Relaxed structures from a DFT study of these cases:
- a Si dangling bond (backed by one Ge, one O and one Si) with added OH near the interface of HfO2/SiO2 on Si0.75Ge0.25(001) strained to Si
- a Si dangling bond (backed by one Ge, one O and one Si) near the interface of HfO2/SiO2 on Si0.75Ge0.25(001) strained to Si

They can include metastable forms and reference structures, such as a clean host or a free molecule. Learned potentials proposed many of the starting structures, and made any amorphous part.

A periodic cell (Ge22H4Hf33O131Si100), relaxed in r2SCAN:
290
Lattice="10.8885 0 0 0 10.8885 0 1.0626 -0.3853 38.1647" pbc="T T T"
O 2.846 2.764 0.077
O 8.315 8.134 0.127
Si 4.051 3.862 0.224
Si 9.478 9.271 0.203
Si 1.597 1.748 0.327
Si 2.001 7.057 0.295
Si 4.074 9.387 0.279
Si 7.208 6.98 0.403
Si 7.504 1.802 0.488
Si 9.145 3.571 0.486
Ge 2.83 0.055 1.539
Si 0.247 8.138 1.5
Si 8.516 0.051 1.635
Si 5.679 2.774 1.609
Si 3.072 5.505 1.638
Ge 5.591 8.179 1.631
Ge 8.306 5.389 1.734
Ge 0.069 2.753 1.763
Si 4.297 1.373 2.936
Ge 1.56 4.208 2.995
Si 9.812 6.789 2.961
Si 1.523 9.521 2.969
Ge 7.023 9.612 2.969
Si 6.919 4.09 3.134
Si 4.338 6.804 3.11
Si 9.769 1.292 3.174
Ge 8.405 8.158 4.347
Si 5.616 0.039 4.371
Ge 2.935 2.734 4.355
Si 8.349 2.711 4.427
Si 0.205 5.504 4.431
Si 2.914 8.198 4.368
Si 5.653 5.47 4.514
Si 0.261 10.841 4.468
Si 1.592 1.365 5.802
Si 6.979 1.364 5.751
Si 4.26 4.102 5.784
Si 9.739 4.094 5.778
Si 1.57 6.849 5.753
Si 7.044 6.829 5.822
Si 4.289 9.546 5.766
Si 9.743 9.517 5.773
Ge 8.358 0 7.136
Ge 5.614 2.713 7.142
Si 2.969 0.039 7.164
Si 0.213 2.73 7.158
Ge 2.909 5.478 7.161
Si 8.414 5.471 7.168
Ge 11.071 8.142 7.166
Si 5.66 8.193 7.165
Si 9.739 1.367 8.524
Si 1.548 4.101 8.549
Ge 7.003 4.116 8.533
Si 4.319 6.817 8.545
Ge 1.573 9.559 8.535
Si 4.297 1.366 8.585
Si 9.726 6.797 8.599
Si 7.01 9.533 8.563
Si 5.691 0.023 9.937
Si 11.039 -0.009 9.901
Ge 8.358 2.696 9.946
Si 2.955 2.789 9.902
Si 11.097 5.443 9.949
Si 5.64 5.464 9.938
Si 8.363 8.182 9.945
Ge 2.962 8.171 9.956
Si 1.559 1.378 11.12
Si 9.702 4.108 11.283
Si 1.562 6.8 11.329
Si 6.987 6.824 11.287
Si 4.373 9.554 11.293
Si 7.003 1.339 11.398
Si 4.324 4.111 11.355
Si 9.7 9.542 11.354
Ge 2.958 0.1 12.514
Ge 11.055 2.634 12.523
Si 2.984 5.522 12.695
Ge 8.335 5.471 12.695
Si 11.092 8.172 12.686
Si 8.337 -0.026 12.803
Si 5.671 2.728 12.771
Ge 5.676 8.174 12.754
Ge 1.572 4.037 13.844
Si 1.641 9.586 13.881
Si 4.289 1.327 14.082
Si 9.768 1.324 14.069
Si 9.735 6.846 14.088
Si 6.998 4.102 14.174
Si 4.225 6.897 14.195
Ge 7.029 9.517 14.347
Si 2.637 2.495 15.234
Si 10.974 5.215 15.187
Si 0.539 0.171 15.298
Si 8.748 2.994 15.335
Si 3.253 8.761 15.359
Si 5.05 10.409 15.402
Si 5.83 5.748 15.455
Si 8.237 7.829 15.632
O 1.568 1.363 15.743
O 9.876 4.121 15.803
O 7.05 6.747 15.898
O 1.176 5.879 16.217
O 3.052 3.289 16.586
O 8.206 2.218 16.67
O 11.172 10.249 16.713
H 5.29 -0.052 16.811
O 2.48 8.676 16.841
O 5.11 5.394 16.875
H 0.907 6.438 16.951
O 8.873 8.068 17.138
Si 1.264 9.372 17.682
Si 2.586 3.361 18.13
O 6.465 3.535 18.057
Si 7.856 2.715 18.169
O 10.051 5.905 18.153
O 1.057 3.931 18.291
Si 5.304 4.639 18.281
O 11.221 8.209 18.335
Si 9.764 7.492 18.37
O 2.688 1.875 18.743
O 9.21 3.477 18.683
O 3.819 4.203 18.801
Si 10.498 4.479 18.831
O 1.915 10.251 18.871
O 7.454 1.486 19.115
O 5.94 5.566 19.451
Si 2.053 0.753 19.697
O 9.004 7.732 19.803
O 0.558 1.293 20.062
O 6.662 10.066 20.143
Si 7.526 0.542 20.412
O 10.708 4.764 20.397
O 9.122 0.255 20.606
O 2.916 0.563 21.045
Si 6.374 5.185 20.968
Si 10.381 1.035 21.223
O 7.818 4.53 21.249
Si 9.189 7.989 21.401
Hf 5.988 8.797 21.474
O 5.271 4.153 21.598
O 6.372 6.66 21.669
O 7.064 1.211 21.801
O 3.239 5.753 21.826
O 10.359 8.954 21.75
Hf 9.702 4.461 22.002
O 4.137 8.226 22.045
O 10.019 2.418 22.067
O 7.846 8.57 22.22
O 2.839 3.136 22.329
O 9.313 6.58 22.253
O 1.538 7.693 22.314
Si 3.875 4.36 22.354
O 11.035 0.279 22.502
Si 3.002 7.18 22.533
O 5.382 10.274 22.736
Hf 3.136 1.029 22.953
O 11.281 4.811 23.312
Hf 0.684 9.231 23.29
Hf 7.568 6.632 23.498
O 2.574 9.949 23.455
Hf 6.568 0.847 23.692
O 4.893 1.954 23.743
O 1.579 1.809 23.9
O 3.828 4.595 24.012
O 6.458 5.003 23.98
Hf 10.424 1.534 24.125
O 8.848 4.859 24.114
O 8.397 1.976 24.166
O 3.335 7.202 24.208
O 5.868 7.61 24.203
Hf 1.834 3.824 24.338
Hf 4.428 9.189 24.288
O 11.451 7.824 24.823
Hf 10.418 6.029 24.896
O 10.625 10.594 24.896
O 8.717 7.447 24.951
O 6.211 10.143 25.049
Hf 5.027 5.917 25.146
O 3.706 0.331 25.218
Hf 7.49 3.6 25.174
O 10.988 3.068 25.422
O 1.368 5.475 25.631
O 6.57 1.665 25.705
Hf 4.531 2.192 25.882
O 2.707 3.004 26.062
O 5.576 4.005 26.09
Hf 2.146 7.311 26.172
O 3.706 8.767 26.191
O 6.689 6.264 26.483
O 3.748 6.016 26.669
O 8.592 9.761 26.683
O 9.778 5.988 26.77
Hf 6.808 -0.253 26.915
Hf 8.286 7.579 26.946
O 1.445 0.767 27.008
O 1.27 9.111 27.029
Hf 10.511 10.411 26.951
O 7.985 3.749 27.065
Hf 3.009 10.466 27.065
O 9.913 1.443 27.191
Hf 0.929 2.706 27.319
O 4.681 0.881 27.512
O 6.482 8.808 27.715
Hf 6.499 4.907 28.052
O 1.935 6.896 28.232
O 9.962 7.937 28.181
O 7.256 1.124 28.349
O 10.379 3.904 28.361
Hf 8.866 2.486 28.536
O 2.23 3.783 28.479
O 4.894 3.659 28.613
Hf 3.368 5.463 28.653
O 8.011 6.164 28.709
Hf 9.944 5.845 28.911
O 5.214 6.379 29.007
O 2.76 9.713 29.026
O 10.609 10.325 29.034
Hf 0.823 8.502 29.138
Hf 5.588 1.871 29.362
O 0.914 1.858 29.505
Hf 5.755 8.319 29.547
O 7.289 3.46 29.561
O 5.4 10.475 29.818
O 3.719 1.497 30.053
O 11.058 6.926 30.273
O 9.268 1.871 30.43
Hf 2.347 2.959 30.358
O 2.896 5.102 30.539
O 7.372 8.194 30.524
Hf 10.889 0.48 30.744
Hf 3.598 10.352 30.679
O 9.526 4.657 30.892
O 4.391 8.459 31.045
O 0.907 9.351 31.046
O 5.84 2.495 31.394
Hf 7.918 3.233 31.552
O 1.937 0.846 31.757
O 1.043 3.677 31.808
Si 10.564 4.493 32.111
Si 7.699 8.393 32.094
O 3.49 3.368 32.228
O 7.061 4.919 32.225
Hf 11.152 7.858 32.3
O 9.869 0.082 32.433
O 2.38 7.201 32.416
O 9.159 7.832 32.36
O 7.45 9.941 32.465
Hf 2.501 5.173 32.616
Si 4.821 2.59 32.67
O 7.793 1.694 32.784
O 11.221 5.802 32.779
O 6.486 7.58 32.909
O 3.2 9.826 32.856
O 4.252 1.105 33.038
Si 8.395 0.234 33.077
Si 2.738 0.465 33.146
O 4.711 5.931 33.094
Hf 4.041 7.939 33.117
O 9.741 3.574 33.208
Si 6.361 5.926 33.242
O 5.431 3.31 34.001
O 11.186 8.711 34.09
O 1.913 0.77 34.463
O 2.426 5.176 34.577
O 8.25 0.05 34.7
O 7.173 5.827 34.654
Si 9.965 3.422 34.871
O 3.402 7.59 34.973
O 11.493 2.874 35.205
O 8.774 2.493 35.41
O 9.625 4.902 35.411
O 9.247 7.458 35.393
O 3.475 2.534 35.477
Si 5.103 2.787 35.529
Si 10.746 8.125 35.52
Si 1.944 1.954 35.582
Si 8.477 6.048 35.611
Si 2.426 6.428 35.599
Si 7.792 1.225 35.71
O 6.179 1.552 35.662
O 11.807 6.959 35.878
O 5.44 3.781 36.78
O 10.809 9.2 36.769
O 1.85 1.263 37.045
O 2.836 5.853 37.067
O 7.865 5.971 37.113
O 8.116 0.76 37.213
H 5.791 9.571 37.236
H 10.705 3.623 37.333
O 4.022 7.903 37.967

A periodic cell (Ge22H4Hf33O131Si100), relaxed in r2SCAN:
290
Lattice="10.8885 0 0 0 10.8885 0 1.0626 -0.3853 38.1647" pbc="T T T"
O 2.837 2.768 0.074
O 8.306 8.139 0.124
Si 4.042 3.866 0.221
Si 9.47 9.275 0.199
Si 1.588 1.751 0.323
Si 1.992 7.061 0.291
Si 4.064 9.391 0.275
Si 7.199 6.984 0.398
Si 7.496 1.806 0.484
Si 9.136 3.574 0.481
Ge 2.821 0.059 1.535
Si 0.238 8.141 1.495
Si 8.508 0.055 1.632
Si 5.67 2.777 1.604
Si 3.064 5.509 1.635
Ge 5.582 8.183 1.626
Ge 8.296 5.392 1.728
Ge 0.061 2.756 1.759
Si 4.287 1.377 2.932
Ge 1.551 4.212 2.99
Si 9.802 6.792 2.955
Si 1.514 9.524 2.965
Ge 7.014 9.616 2.964
Si 6.909 4.093 3.13
Si 4.33 6.808 3.106
Si 9.761 1.296 3.17
Ge 8.395 8.161 4.341
Si 5.606 0.042 4.366
Ge 2.925 2.736 4.35
Si 8.339 2.715 4.421
Si 0.194 5.508 4.426
Si 2.905 8.201 4.364
Si 0.252 -0.045 4.464
Si 5.644 5.473 4.509
Si 6.968 1.368 5.746
Si 1.558 6.853 5.747
Si 1.583 1.367 5.797
Si 4.251 4.105 5.778
Si 9.728 4.098 5.772
Si 7.035 6.831 5.817
Si 4.279 9.549 5.761
Si 9.734 9.519 5.768
Ge 8.347 0.002 7.128
Ge 5.604 2.716 7.138
Si 2.96 0.042 7.16
Si 0.203 2.734 7.15
Ge 2.895 5.48 7.152
Si 8.403 5.473 7.164
Ge 11.061 8.145 7.162
Si 5.649 8.195 7.158
Si 9.728 1.371 8.513
Si 1.537 4.103 8.543
Ge 6.992 4.119 8.531
Si 4.304 6.819 8.533
Ge 1.563 9.563 8.533
Si 4.287 1.369 8.582
Si 9.716 6.799 8.595
Si 7 9.536 8.556
Si 5.682 0.025 9.933
Si 11.029 0.001 9.893
Ge 8.349 2.695 9.939
Si 2.942 2.791 9.897
Si 11.089 5.446 9.943
Si 5.618 5.466 9.928
Si 8.352 8.186 9.938
Ge 2.955 8.173 9.951
Si 1.547 1.384 11.12
Si 9.693 4.106 11.273
Si 1.554 6.803 11.323
Si 6.963 6.83 11.27
Si 4.363 9.558 11.29
Si 9.689 9.553 11.342
Si 6.994 1.342 11.394
Si 4.304 4.114 11.352
Ge 2.943 0.098 12.513
Ge 11.047 2.642 12.528
Si 2.969 5.526 12.702
Ge 8.306 5.467 12.662
Si 11.084 8.187 12.664
Si 8.331 -0.021 12.801
Si 5.654 2.729 12.761
Ge 5.671 8.183 12.751
Ge 1.556 4.046 13.866
Si 1.632 9.584 13.885
Si 9.701 6.857 14.024
Si 4.279 1.326 14.076
Si 9.767 1.324 14.072
Si 6.983 4.102 14.158
Si 4.222 6.905 14.192
Ge 7.028 9.519 14.35
Si 10.912 5.248 15.149
Si 2.63 2.493 15.232
Si 0.537 0.168 15.309
Si 8.731 2.996 15.322
Si 5.834 5.754 15.445
Si 3.245 8.763 15.367
Si 5.044 10.41 15.399
Si 8.249 7.824 15.623
O 1.565 1.365 15.756
O 9.837 4.146 15.786
O 7.055 6.747 15.891
O 0.88 6.161 16.211
O 3.05 3.309 16.577
O 8.2 2.218 16.66
O 11.176 10.236 16.715
H 5.283 -0.04 16.805
O 5.114 5.393 16.869
H 1.421 5.722 16.875
O 2.494 8.679 16.855
O 8.908 8.053 17.115
Si 1.264 9.358 17.693
Si 2.605 3.371 18.129
O 6.506 3.563 18.064
Si 7.882 2.713 18.166
O 1.097 4.035 18.228
O 9.996 5.896 18.24
Si 5.331 4.65 18.278
Si 9.782 7.495 18.372
O 11.215 8.246 18.405
O 2.66 1.897 18.749
O 9.262 3.434 18.671
O 3.846 4.199 18.794
Si 10.51 4.482 18.843
O 1.931 10.265 18.858
O 7.46 1.489 19.11
O 5.942 5.587 19.45
Si 2.043 0.755 19.697
O 8.986 7.771 19.793
O 11.435 1.292 20.061
O 6.654 10.077 20.143
Si 7.521 0.551 20.413
O 10.761 4.689 20.414
O 9.114 0.257 20.62
O 2.912 0.575 21.041
Si 6.384 5.192 20.962
Si 10.376 1.036 21.229
O 7.829 4.53 21.224
Si 9.183 8 21.388
Hf 5.99 8.802 21.471
O 5.279 4.161 21.592
O 6.381 6.663 21.67
O 7.053 1.227 21.797
O 3.245 5.758 21.821
O 10.355 8.955 21.761
Hf 9.707 4.463 22.002
O 4.14 8.23 22.042
O 10.014 2.415 22.079
O 9.307 6.581 22.23
O 7.845 8.578 22.222
O 2.846 3.142 22.326
Si 3.883 4.366 22.35
O 1.541 7.697 22.312
O 11.041 0.283 22.503
Si 3.005 7.184 22.53
O 5.384 10.278 22.734
Hf 3.137 1.034 22.952
O 11.285 4.82 23.311
Hf 0.686 9.233 23.29
Hf 7.575 6.642 23.495
O 2.578 9.954 23.451
Hf 6.568 0.853 23.689
O 4.892 1.959 23.743
O 1.581 1.816 23.897
O 3.833 4.601 24.007
O 6.464 5.01 23.976
Hf 10.426 1.538 24.127
O 8.853 4.865 24.11
O 8.398 1.979 24.168
O 3.339 7.206 24.205
O 5.872 7.617 24.201
Hf 1.839 3.83 24.334
Hf 4.431 9.194 24.285
O 11.456 7.825 24.823
Hf 10.423 6.031 24.899
O 8.726 7.452 24.949
O 10.628 10.596 24.896
O 6.212 10.149 25.047
Hf 5.032 5.923 25.141
O 3.706 0.338 25.216
Hf 7.493 3.605 25.171
O 10.989 3.076 25.419
O 1.373 5.478 25.632
O 6.57 1.671 25.704
Hf 4.533 2.197 25.881
O 2.708 3.011 26.058
O 5.579 4.011 26.086
Hf 2.15 7.316 26.17
O 3.708 8.773 26.188
O 6.693 6.269 26.48
O 3.754 6.022 26.666
O 8.593 9.766 26.681
O 9.779 5.99 26.771
Hf 6.808 -0.248 26.913
Hf 8.289 7.584 26.944
Hf 10.512 10.415 26.95
O 1.445 0.773 27.006
O 1.272 9.117 27.028
O 7.987 3.754 27.063
Hf 3.01 10.472 27.063
O 9.913 1.449 27.186
Hf 0.929 2.713 27.315
O 4.682 0.885 27.51
O 6.483 8.813 27.712
Hf 6.5 4.912 28.048
O 1.938 6.901 28.23
O 9.964 7.942 28.179
O 7.257 1.128 28.346
O 10.379 3.909 28.359
Hf 8.867 2.49 28.533
O 2.231 3.786 28.476
O 4.895 3.663 28.606
Hf 3.37 5.466 28.65
O 8.012 6.169 28.707
Hf 9.944 5.849 28.911
O 5.215 6.383 29.005
O 2.76 9.718 29.025
O 10.609 10.33 29.031
Hf 0.824 8.507 29.136
Hf 5.588 1.876 29.359
O 0.912 1.863 29.502
Hf 5.754 8.323 29.544
O 7.289 3.464 29.558
O 5.401 10.48 29.816
O 3.718 1.503 30.05
O 11.059 6.931 30.271
O 9.266 1.876 30.428
Hf 2.345 2.963 30.356
O 2.896 5.106 30.536
O 7.371 8.199 30.521
Hf 10.888 0.485 30.741
Hf 3.598 10.359 30.676
O 9.524 4.663 30.89
O 4.391 8.465 31.043
O 0.905 9.356 31.044
O 5.838 2.501 31.391
Hf 7.916 3.238 31.549
O 1.935 0.852 31.754
O 1.04 3.683 31.806
Si 10.561 4.499 32.109
Si 7.696 8.398 32.09
O 3.487 3.373 32.226
O 7.058 4.924 32.221
Hf 11.149 7.863 32.297
O 9.867 0.088 32.431
O 2.378 7.207 32.413
O 9.157 7.836 32.358
O 7.447 9.946 32.461
Hf 2.498 5.178 32.612
Si 4.819 2.595 32.666
O 7.79 1.699 32.781
O 11.218 5.807 32.778
O 6.484 7.585 32.905
O 3.197 9.831 32.853
O 4.249 1.11 33.034
Si 8.392 0.239 33.073
Si 2.735 0.47 33.142
O 4.708 5.937 33.09
Hf 4.038 7.945 33.114
O 9.737 3.579 33.205
Si 6.357 5.932 33.237
O 5.427 3.314 33.999
O 11.182 8.717 34.087
O 1.908 0.775 34.458
O 2.422 5.181 34.573
O 7.168 5.831 34.65
O 8.245 0.055 34.696
Si 9.959 3.426 34.867
O 3.399 7.595 34.97
O 11.488 2.878 35.202
O 8.768 2.498 35.407
O 9.62 4.906 35.407
O 9.242 7.462 35.39
O 3.47 2.538 35.474
Si 5.097 2.791 35.526
Si 10.742 8.13 35.517
Si 1.938 1.958 35.578
Si 8.472 6.053 35.607
Si 2.421 6.432 35.595
Si 7.786 1.229 35.706
O 6.173 1.556 35.659
O 11.803 6.964 35.874
O 5.433 3.785 36.777
O 10.802 9.204 36.766
O 1.843 1.266 37.04
O 2.83 5.856 37.063
O 7.859 5.975 37.108
O 8.109 0.763 37.209
H 5.781 9.578 37.233
H 10.696 3.627 37.328
O 4.012 7.908 37.964

A periodic cell (Ge22H4Hf33O131Si100), relaxed in HSE06:
290
Lattice="10.8885 0 0 0 10.8885 0 1.0626 -0.3853 38.1647" pbc="T T T"
O 2.841 2.756 0.104
Si 4.044 3.852 0.238
O 8.311 8.132 0.153
Si 9.475 9.264 0.215
Si 1.595 1.738 0.341
Si 1.997 7.06 0.301
Si 4.064 9.388 0.29
Si 7.202 6.98 0.414
Si 7.494 1.796 0.506
Si 9.129 3.559 0.506
Si 0.242 8.133 1.51
Si 8.51 0.044 1.644
Ge 2.824 0.051 1.557
Si 5.671 2.768 1.624
Si 3.065 5.503 1.641
Ge 5.581 8.176 1.639
Ge 8.296 5.384 1.745
Ge 0.06 2.745 1.772
Si 4.29 1.369 2.948
Ge 1.551 4.208 2.996
Si 9.806 6.784 2.965
Si 1.513 9.515 2.979
Ge 7.013 9.61 2.975
Si 6.908 4.086 3.144
Si 4.329 6.798 3.116
Si 9.76 1.284 3.182
Ge 8.397 8.152 4.347
Si 5.607 0.036 4.376
Ge 2.924 2.732 4.357
Si 8.34 2.708 4.427
Si 0.194 5.501 4.434
Si 2.906 8.193 4.371
Si 5.643 5.467 4.52
Si 0.252 10.836 4.475
Si 6.969 1.363 5.749
Si 1.558 6.847 5.749
Si 1.582 1.363 5.803
Si 4.249 4.099 5.784
Si 9.728 4.091 5.776
Si 7.035 6.826 5.824
Si 4.279 9.543 5.767
Si 9.733 9.512 5.773
Ge 8.347 -0.003 7.13
Ge 5.603 2.71 7.139
Si 2.961 0.038 7.161
Si 0.202 2.729 7.152
Ge 2.894 5.476 7.155
Si 8.405 5.468 7.166
Ge 11.061 8.138 7.164
Si 5.65 8.19 7.16
Si 9.729 1.367 8.512
Si 1.535 4.098 8.543
Ge 6.991 4.114 8.53
Si 4.305 6.815 8.532
Ge 1.563 9.559 8.532
Si 4.286 1.363 8.583
Si 9.715 6.793 8.596
Si 6.998 9.532 8.556
Si 5.682 0.021 9.93
Si 11.027 -0.004 9.888
Ge 8.348 2.69 9.937
Si 2.942 2.788 9.893
Si 11.089 5.441 9.941
Si 5.616 5.462 9.923
Ge 2.956 8.169 9.948
Si 8.351 8.182 9.933
Si 1.546 1.379 11.108
Si 4.304 4.111 11.345
Si 9.694 4.103 11.267
Si 1.554 6.799 11.318
Si 6.96 6.827 11.259
Si 9.688 9.55 11.334
Si 4.366 9.554 11.286
Si 6.992 1.336 11.391
Ge 2.944 0.097 12.501
Ge 11.045 2.634 12.516
Ge 8.304 5.467 12.65
Si 2.973 5.526 12.692
Ge 5.673 8.178 12.744
Si 11.083 8.183 12.653
Si 8.331 -0.027 12.792
Si 5.651 2.726 12.752
Ge 1.558 4.042 13.846
Si 1.632 9.579 13.869
Si 9.697 6.859 14.011
Si 4.279 1.323 14.065
Si 9.765 1.317 14.059
Si 6.981 4.1 14.141
Si 4.225 6.9 14.186
Ge 7.03 9.512 14.34
Si 10.905 5.24 15.123
Si 2.628 2.489 15.218
Si 0.539 0.164 15.29
Si 8.725 2.991 15.302
Si 3.247 8.76 15.347
Si 5.84 5.749 15.436
Si 5.044 10.404 15.378
Si 8.25 7.819 15.617
O 1.562 1.362 15.726
O 9.828 4.142 15.751
O 7.057 6.743 15.876
O 0.87 6.135 16.196
O 8.197 2.222 16.645
O 3.036 3.299 16.568
O 11.186 10.237 16.697
H 5.285 -0.053 16.784
O 2.501 8.686 16.836
O 5.135 5.376 16.861
H 1.373 5.681 16.875
O 8.909 8.044 17.109
Si 1.273 9.362 17.674
Si 2.602 3.372 18.12
O 6.507 3.543 18.071
Si 7.89 2.707 18.154
O 1.103 4.052 18.227
O 10.008 5.904 18.247
Si 5.338 4.636 18.271
Si 9.792 7.501 18.365
O 11.221 8.254 18.383
O 9.264 3.442 18.646
O 2.641 1.903 18.745
O 3.851 4.189 18.776
Si 10.512 4.484 18.84
O 1.939 10.268 18.84
O 7.489 1.48 19.1
O 5.944 5.568 19.448
Si 2.039 0.752 19.687
O 9.008 7.782 19.789
O 11.428 1.268 20.059
O 6.654 10.077 20.133
Si 7.523 0.546 20.406
O 10.748 4.668 20.411
O 9.111 0.247 20.632
O 2.91 0.581 21.028
Si 6.378 5.185 20.964
Si 10.376 1.025 21.232
O 7.817 4.525 21.239
Si 9.185 7.991 21.387
Hf 5.99 8.794 21.454
O 5.269 4.165 21.597
O 6.371 6.656 21.664
O 7.047 1.221 21.785
O 3.239 5.762 21.834
O 10.346 8.941 21.796
Hf 9.7 4.455 22.004
O 4.148 8.228 22.047
O 10.017 2.404 22.079
O 9.3 6.568 22.219
O 7.839 8.558 22.207
O 2.845 3.151 22.335
O 1.552 7.708 22.317
Si 3.879 4.373 22.359
O 11.042 0.276 22.505
Si 3.011 7.191 22.538
O 5.41 10.256 22.736
Hf 3.124 1.038 22.939
O 11.269 4.808 23.32
Hf 0.694 9.235 23.301
O 2.592 9.96 23.448
Hf 7.57 6.637 23.49
Hf 6.57 0.85 23.679
O 4.88 1.935 23.735
O 1.577 1.823 23.887
O 3.833 4.603 24.013
O 6.464 5.009 23.989
Hf 10.429 1.541 24.123
O 8.847 4.864 24.109
O 8.397 1.98 24.168
O 3.343 7.212 24.21
O 5.874 7.607 24.212
Hf 1.837 3.832 24.342
Hf 4.439 9.195 24.289
O 11.457 7.825 24.829
Hf 10.419 6.03 24.899
O 8.723 7.436 24.947
O 10.636 10.607 24.902
O 6.214 10.156 25.052
O 3.704 0.331 25.233
Hf 7.489 3.605 25.18
Hf 5.036 5.917 25.155
O 10.997 3.065 25.425
O 1.37 5.482 25.625
O 6.564 1.677 25.687
Hf 4.529 2.185 25.87
O 2.706 3.006 26.056
O 5.577 4.006 26.095
Hf 2.152 7.314 26.176
O 3.703 8.773 26.189
O 6.693 6.264 26.493
O 3.75 6.024 26.673
O 8.603 9.762 26.684
O 9.779 5.991 26.773
Hf 6.821 -0.249 26.914
Hf 8.295 7.576 26.947
O 1.452 0.769 27.022
O 1.277 9.116 27.038
Hf 10.522 10.422 26.956
O 7.979 3.749 27.074
Hf 3.014 10.467 27.076
O 9.924 1.45 27.204
Hf 0.932 2.707 27.325
O 4.687 0.894 27.511
O 6.499 8.82 27.723
Hf 6.505 4.914 28.062
O 1.939 6.897 28.232
O 9.97 7.928 28.185
O 7.255 1.134 28.342
O 10.38 3.908 28.365
Hf 8.867 2.491 28.542
O 2.236 3.779 28.483
O 4.904 3.675 28.632
Hf 3.374 5.463 28.656
O 8.019 6.169 28.71
Hf 9.95 5.851 28.912
O 5.213 6.392 29.009
O 2.767 9.712 29.039
O 10.617 10.322 29.033
Hf 0.827 8.503 29.141
Hf 5.591 1.875 29.363
O 0.916 1.862 29.522
O 7.293 3.458 29.571
Hf 5.764 8.329 29.553
O 5.401 10.479 29.812
O 3.726 1.502 30.059
O 11.061 6.928 30.275
O 9.262 1.862 30.43
Hf 2.352 2.963 30.365
O 2.891 5.097 30.539
O 7.376 8.21 30.536
Hf 10.888 0.477 30.746
Hf 3.607 10.361 30.686
O 9.539 4.639 30.917
O 0.896 9.349 31.048
O 4.411 8.476 31.059
O 5.851 2.486 31.406
Hf 7.925 3.23 31.561
O 1.943 0.836 31.762
O 1.06 3.677 31.826
Si 10.58 4.484 32.131
Si 7.712 8.399 32.102
O 3.507 3.377 32.224
O 7.07 4.912 32.246
Hf 11.158 7.854 32.306
O 9.877 0.089 32.439
O 2.396 7.203 32.422
O 9.169 7.836 32.359
O 7.465 9.942 32.484
Hf 2.514 5.177 32.62
Si 4.826 2.588 32.675
O 7.811 1.696 32.795
O 11.239 5.8 32.777
O 6.506 7.58 32.916
O 3.211 9.83 32.862
O 4.248 1.108 33.038
Si 8.409 0.237 33.089
O 4.731 5.943 33.104
Hf 4.054 7.943 33.125
Si 2.74 0.463 33.151
O 9.771 3.573 33.238
Si 6.378 5.931 33.252
O 5.425 3.298 34.014
O 11.184 8.702 34.099
O 1.917 0.773 34.466
O 2.441 5.19 34.579
O 8.262 0.053 34.711
O 7.186 5.834 34.664
Si 9.981 3.416 34.897
O 3.419 7.597 34.979
O 11.507 2.869 35.239
O 8.794 2.482 35.428
O 9.626 4.891 35.438
O 9.263 7.445 35.41
O 3.484 2.515 35.495
Si 5.107 2.773 35.54
Si 10.756 8.12 35.531
Si 1.952 1.94 35.599
Si 8.485 6.044 35.627
Si 2.443 6.437 35.602
Si 7.804 1.223 35.721
O 6.194 1.549 35.664
O 11.827 6.967 35.885
O 5.439 3.758 36.797
O 10.81 9.187 36.785
O 1.864 1.241 37.055
O 2.845 5.862 37.071
O 7.865 5.976 37.123
O 8.111 0.764 37.228
H 5.779 9.577 37.25
H 10.681 3.605 37.349
O 4.008 7.913 37.984
